Relaxed structures: P63/mmc AlTi4N3(0001) on R-3m TlErS2(0001)

7 cells of AlTi4N3(0001) on 4 of TlErS2(0001), with [41-50] along [1-210]; the film is strained by +0.1% and +0.1% in the plane and +0.0% along its normal. The learned potential PET-MAD placed the film on the substrate, for up to three pairs of terminations. DFT then relaxed up to 6 Å on each side of the interface, with the rest of the substrate held and the rest of the film rigid, and the same atoms of each slab alone.

The interface (7 Al, 12 Er, 21 N, 24 S, 28 Ti and 12 Tl atoms), relaxed in r2SCAN+rVV10:
104
Lattice="-7.8907 0 0 3.9454 -6.8336 0 0 0 48" pbc="T T F"
Tl -2.065 -3.468 7.223
Tl -4.038 -0.051 7.223
S -0.037 -4.573 9.086
S -2.01 -1.156 9.086
S -3.921 -4.535 9.151
S -5.894 -1.118 9.151
Er 1.985 -5.684 10.592
Er 0.013 -2.267 10.592
Er -1.99 -5.7 10.668
Er -3.962 -2.283 10.668
S 1.94 -3.43 12.138
S -0.033 -0.014 12.138
S 0.03 -6.81 12.158
S -1.943 -3.393 12.158
Tl -3.945 -4.556 14.389
Tl 0 -4.556 14.389
Tl -5.918 -1.139 14.389
Tl -1.973 -1.139 14.389
S -1.973 -5.695 16.646
S 1.973 -5.695 16.646
S -3.945 -2.278 16.646
S 0 -2.278 16.646
Er -1.973 -3.417 18.124
Er 1.973 -3.417 18.124
Er -3.945 0 18.124
Er 0 0 18.124
S -3.945 -4.556 19.602
S 0 -4.556 19.602
S -5.918 -1.139 19.602
S -1.973 -1.139 19.602
Tl -1.973 -5.695 21.859
Tl 1.973 -5.695 21.859
Tl -3.945 -2.278 21.859
Tl 0 -2.278 21.859
S -3.912 -6.82 24.15
S -2.002 -3.445 24.062
S -3.988 -0.028 24.082
S -5.877 -3.396 24.168
Er -0.013 -4.558 25.525
Er -1.976 -1.157 25.497
Er -3.916 -4.562 25.651
Er -5.928 -1.126 25.689
S 1.932 -5.731 27.01
S -0.079 -2.308 27.041
S -1.899 -5.678 27.096
S -3.884 -2.279 27.074
Tl 0.264 -5.791 29.031
Tl -2.039 -2.356 29.007
Ti -4.047 -6.464 31.347
Ti -5.723 -1.585 31.336
Ti -1.238 -5.478 31.36
Ti 1.625 -4.498 31.375
Ti -3.488 -3.545 31.364
Ti -0.63 -2.583 31.374
Ti -2.907 -0.624 31.363
N 2.175 -6.144 32.47
N -2.918 -5.167 32.468
N -0.078 -4.202 32.482
N -5.16 -3.199 32.481
N -2.337 -2.249 32.472
N 0.488 -1.25 32.464
N -4.602 -0.286 32.462
Ti -2.335 -6.786 33.674
Ti 0.478 -5.817 33.694
Ti -4.592 -4.841 33.686
Ti -1.779 -3.863 33.694
Ti 1.048 -2.887 33.689
Ti -4.027 -1.906 33.684
Ti -1.213 -0.937 33.69
N -4.027 -6.471 34.944
N -1.211 -5.498 34.946
N 1.608 -4.516 34.948
N -3.468 -3.543 34.948
N -0.647 -2.565 34.946
N -5.721 -1.587 34.944
N -2.9 -0.616 34.946
Ti 2.174 -6.153 36.186
Ti -2.899 -5.177 36.186
Ti -0.081 -4.2 36.186
Ti -5.153 -3.224 36.186
Ti -2.335 -2.248 36.186
Ti 0.483 -1.272 36.186
Ti -4.59 -0.296 36.186
N -2.334 -6.803 37.38
N 0.484 -5.826 37.38
N -4.589 -4.85 37.38
N -1.771 -3.874 37.38
N 1.048 -2.898 37.38
N -4.025 -1.921 37.38
N -1.207 -0.945 37.38
Ti -4.026 -6.477 38.532
Ti -1.208 -5.501 38.532
Ti 1.611 -4.524 38.532
Ti -3.462 -3.548 38.532
Ti -0.644 -2.572 38.532
Ti -5.716 -1.596 38.532
Ti -2.898 -0.619 38.532
Al 2.176 -6.144 40.754
Al -2.897 -5.167 40.754
Al -0.079 -4.191 40.754
Al -5.151 -3.215 40.754
Al -2.333 -2.239 40.754
Al 0.485 -1.262 40.754
Al -4.588 -0.286 40.754

The strained slab of P63/mmc AlTi4N3(0001) alone (7 Al, 21 N and 28 Ti atoms), relaxed in r2SCAN+rVV10:
56
Lattice="-7.8907 0 0 3.9454 -6.8336 0 0 0 23.04" pbc="T T F"
Ti -4.033 -6.466 6.834
Ti -1.215 -5.489 6.834
Ti 1.603 -4.513 6.834
Ti -3.47 -3.537 6.834
Ti -0.652 -2.561 6.834
Ti -5.724 -1.584 6.834
Ti -2.906 -0.608 6.834
N 2.162 -6.139 7.948
N -2.91 -5.163 7.948
N -0.092 -4.186 7.948
N -5.165 -3.21 7.948
N -2.347 -2.234 7.948
N 0.471 -1.258 7.948
N -4.601 -0.282 7.948
Ti -2.348 -6.787 9.158
Ti 0.47 -5.811 9.158
Ti -4.603 -4.835 9.158
Ti -1.784 -3.859 9.158
Ti 1.034 -2.882 9.158
Ti -4.039 -1.906 9.158
Ti -1.221 -0.93 9.158
N -4.04 -6.465 10.421
N -1.222 -5.489 10.421
N 1.597 -4.513 10.421
N -3.476 -3.536 10.421
N -0.658 -2.56 10.421
N -5.731 -1.584 10.421
N -2.912 -0.608 10.421
Ti 2.16 -6.147 11.659
Ti -2.912 -5.171 11.659
Ti -0.094 -4.195 11.659
Ti -5.167 -3.219 11.659
Ti -2.349 -2.242 11.659
Ti 0.469 -1.266 11.659
Ti -4.603 -0.29 11.659
N -2.348 -6.797 12.853
N 0.471 -5.821 12.853
N -4.602 -4.845 12.853
N -1.784 -3.868 12.853
N 1.034 -2.892 12.853
N -4.038 -1.916 12.853
N -1.22 -0.94 12.853
Ti -4.039 -6.471 14.005
Ti -1.221 -5.495 14.005
Ti 1.597 -4.519 14.005
Ti -3.475 -3.543 14.005
Ti -0.657 -2.566 14.005
Ti -5.73 -1.59 14.005
Ti -2.912 -0.614 14.005
Al 2.162 -6.138 16.227
Al -2.91 -5.162 16.227
Al -0.092 -4.185 16.227
Al -5.165 -3.209 16.227
Al -2.347 -2.233 16.227
Al 0.471 -1.257 16.227
Al -4.601 -0.281 16.227

The interface (7 Al, 12 Er, 21 N, 24 S, 28 Ti and 12 Tl atoms), relaxed in r2SCAN+rVV10:
104
Lattice="-7.8907 0 0 3.9454 -6.8336 0 0 0 48" pbc="T T F"
Tl -2.065 -3.468 7.108
Tl -4.038 -0.051 7.108
S -0.037 -4.573 8.97
S -3.921 -4.535 9.036
S -2.01 -1.156 8.97
S -5.894 -1.118 9.036
Er 1.985 -5.684 10.476
Er 0.013 -2.267 10.476
Er -1.99 -5.7 10.553
Er -3.962 -2.283 10.553
S 0.03 -6.81 12.043
S -1.943 -3.393 12.043
S 1.94 -3.43 12.023
S -0.033 -0.014 12.023
Tl -3.945 -4.556 14.274
Tl 0 -4.556 14.274
Tl -5.918 -1.139 14.274
Tl -1.973 -1.139 14.274
S -1.973 -5.695 16.531
S 1.973 -5.695 16.531
S -3.945 -2.278 16.531
S 0 -2.278 16.531
Er -1.973 -3.417 18.009
Er 1.973 -3.417 18.009
Er -3.945 0 18.009
Er 0 0 18.009
S -3.945 -4.556 19.487
S 0 -4.556 19.487
S -5.918 -1.139 19.487
S -1.973 -1.139 19.487
Tl -1.973 -5.695 21.744
Tl 1.973 -5.695 21.744
Tl -3.945 -2.278 21.744
Tl 0 -2.278 21.744
S -3.918 -6.812 24.015
S -5.881 -3.408 24.024
S -1.999 -3.43 23.987
S -3.958 -0.014 23.978
Er -1.956 -1.135 25.447
Er -3.936 -4.561 25.536
Er 0.007 -4.55 25.453
Er -5.915 -1.131 25.516
S 1.95 -5.711 26.941
S -0.01 -2.285 26.916
S -1.933 -5.678 26.969
S -3.904 -2.252 27.001
Tl 0.151 -6.758 28.752
Tl -1.727 -3.1 28.964
Al -1.941 -1.417 31.397
Al -0.293 -6.382 31.497
Al 2.588 -5.442 31.489
Al -2.6 -4.556 31.464
Al 0.399 -3.554 31.492
Al -4.825 -2.589 31.462
Al -7.069 -0.624 31.455
Ti -3.084 -2.85 33.626
Ti 1.413 -6.751 33.653
Ti -3.657 -5.805 33.696
Ti -0.85 -4.801 33.658
Ti 1.993 -3.841 33.718
Ti -0.276 -1.891 33.664
Ti -5.343 -0.907 33.652
N -1.957 -6.113 34.83
N 0.847 -5.134 34.832
N -4.204 -4.157 34.833
N -1.41 -3.181 34.819
N -6.467 -2.203 34.831
N -3.653 -1.228 34.817
N -0.84 -0.26 34.831
Ti -0.275 -6.432 36.02
Ti 2.542 -5.469 36.043
Ti -2.528 -4.479 36.02
Ti 0.285 -3.51 36.028
Ti -4.772 -2.536 36.028
Ti -1.964 -1.554 36.014
Ti -7.03 -0.591 36.034
N 1.422 -6.761 37.277
N -3.651 -5.785 37.277
N -0.833 -4.809 37.277
N 1.985 -3.833 37.277
N -3.087 -2.857 37.277
N -0.269 -1.88 37.277
N -5.342 -0.904 37.277
Ti -1.964 -6.114 38.513
Ti 0.854 -5.137 38.513
Ti -4.218 -4.161 38.513
Ti -1.4 -3.185 38.513
Ti -6.473 -2.209 38.513
Ti -3.655 -1.233 38.513
Ti -0.837 -0.256 38.513
N -0.271 -6.439 39.745
N 2.547 -5.463 39.745
N -2.526 -4.486 39.745
N 0.292 -3.51 39.745
N -4.78 -2.534 39.745
N -1.962 -1.558 39.745
N -7.035 -0.581 39.745
Ti 1.425 -6.769 40.874
Ti -3.648 -5.793 40.874
Ti -0.83 -4.817 40.874
Ti 1.989 -3.841 40.874
Ti -3.084 -2.864 40.874
Ti -0.266 -1.888 40.874
Ti -5.339 -0.912 40.874

The strained slab of P63/mmc AlTi4N3(0001) alone (7 Al, 21 N and 28 Ti atoms), relaxed in r2SCAN+rVV10:
56
Lattice="-7.8907 0 0 3.9454 -6.8336 0 0 0 23.04" pbc="T T F"
Al -0.272 -6.435 6.808
Al 2.546 -5.459 6.808
Al -2.527 -4.482 6.809
Al 0.291 -3.506 6.809
Al -4.781 -2.53 6.809
Al -1.963 -1.554 6.809
Al -7.036 -0.578 6.808
Ti 1.43 -6.759 9.019
Ti -3.643 -5.783 9.019
Ti -0.825 -4.807 9.019
Ti 1.993 -3.831 9.019
Ti -3.079 -2.854 9.019
Ti -0.261 -1.878 9.019
Ti -5.334 -0.902 9.019
N -1.956 -6.105 10.18
N 0.862 -5.129 10.18
N -4.211 -4.152 10.18
N -1.393 -3.176 10.18
N -6.465 -2.2 10.18
N -3.647 -1.224 10.18
N -0.829 -0.247 10.18
Ti -0.263 -6.437 11.384
Ti 2.555 -5.461 11.384
Ti -2.518 -4.485 11.384
Ti 0.3 -3.509 11.384
Ti -4.772 -2.532 11.384
Ti -1.954 -1.556 11.384
Ti -7.027 -0.58 11.384
N 1.426 -6.755 12.628
N -3.646 -5.779 12.628
N -0.828 -4.803 12.628
N 1.99 -3.827 12.628
N -3.083 -2.85 12.628
N -0.264 -1.874 12.628
N -5.337 -0.898 12.628
Ti -1.959 -6.108 13.864
Ti 0.859 -5.131 13.864
Ti -4.213 -4.155 13.864
Ti -1.395 -3.179 13.864
Ti -6.468 -2.203 13.864
Ti -3.65 -1.226 13.864
Ti -0.832 -0.25 13.864
N -0.266 -6.433 15.097
N 2.552 -5.457 15.097
N -2.521 -4.48 15.097
N 0.297 -3.504 15.097
N -4.775 -2.528 15.097
N -1.957 -1.552 15.097
N -7.03 -0.575 15.097
Ti 1.43 -6.763 16.225
Ti -3.643 -5.787 16.225
Ti -0.825 -4.811 16.225
Ti 1.994 -3.835 16.225
Ti -3.079 -2.858 16.225
Ti -0.261 -1.882 16.225
Ti -5.334 -0.906 16.225
